Relaxed crystal structures

Ti3V2O9 (C2/c), relaxed in HSE06:
{"group": "C2/c", "cell": {"a": 16.894, "b": 5, "c": 7.061, "beta": 105.51}, "sites": [["Ti", "4a", 0, 0, 0], ["Ti", "8f", 0.2159, 0.0058, 0.0782], ["V", "8f", 0.0749, 0.4983, 0.3955], ["O", "4e", 0, 0.8194, 0.25], ["O", "8f", 0.0435, 0.339, 0.1249], ["O", "8f", 0.1082, 0.1418, 0.5206], ["O", "8f", 0.1773, 0.3307, 0.9345], ["O", "8f", 0.2264, 0.1743, 0.3206]]}

BiVO4 (I41/a), relaxed in HSE06:
{"group": "I4_1/a", "origin": 2, "cell": {"a": 5.109, "c": 11.636}, "sites": [["Bi", "4b", 0, 0.25, 0.625], ["V", "4a", 0, 0.25, 0.125], ["O", "16f", 0.1373, 0.0016, 0.2029]]}

YVO4 (I41/a), relaxed in HSE06:
{"group": "I4_1/a", "origin": 2, "cell": {"a": 5.015, "c": 11.214}, "sites": [["Y", "4b", 0, 0.25, 0.625], ["V", "4a", 0, 0.25, 0.125], ["O", "16f", 0.1427, -0.003, 0.2047]]}

LaVO4 (I41/a), relaxed in HSE06:
{"group": "I4_1/a", "origin": 2, "cell": {"a": 5.185, "c": 11.944}, "sites": [["La", "4b", 0, 0.25, 0.625], ["V", "4a", 0, 0.25, 0.125], ["O", "16f", 0.1257, 0.0026, 0.2017]]}

Sr2TiVO6 (I4/mmm), relaxed in HSE06:
{"group": "I4/mmm", "cell": {"a": 5.512, "c": 7.638}, "sites": [["Sr", "4d", 0, 0.5, 0.25], ["V", "2a", 0, 0, 0], ["Ti", "2b", 0, 0, 0.5], ["O", "4e", 0, 0, 0.241], ["O", "8h", 0.2523, 0.2523, 0]]}

LiLa2VO6 (R-3), relaxed in HSE06:
{"group": "R-3", "cell": {"a": 5.502, "c": 13.129}, "sites": [["La", "6c", 0, 0, 0.2505], ["V", "3a", 0, 0, 0], ["Li", "3b", 0, 0, 0.5], ["O", "18f", 0.092, 0.3117, 0.0805]]}

Ca2TiVO6 (P21/c), relaxed in HSE06:
{"group": "P2_1/n", "cell": {"a": 5.3, "b": 5.397, "c": 7.614, "beta": 90.29}, "sites": [["Ca", "4e", 0.994, 0.0397, 0.2513], ["Ti", "2c", 0, 0.5, 0], ["V", "2b", 0.5, 0, 0], ["O", "4e", 0.0691, 0.4847, 0.2486], ["O", "4e", 0.7118, 0.2914, 0.0364], ["O", "4e", 0.7803, 0.797, 0.0346]]}
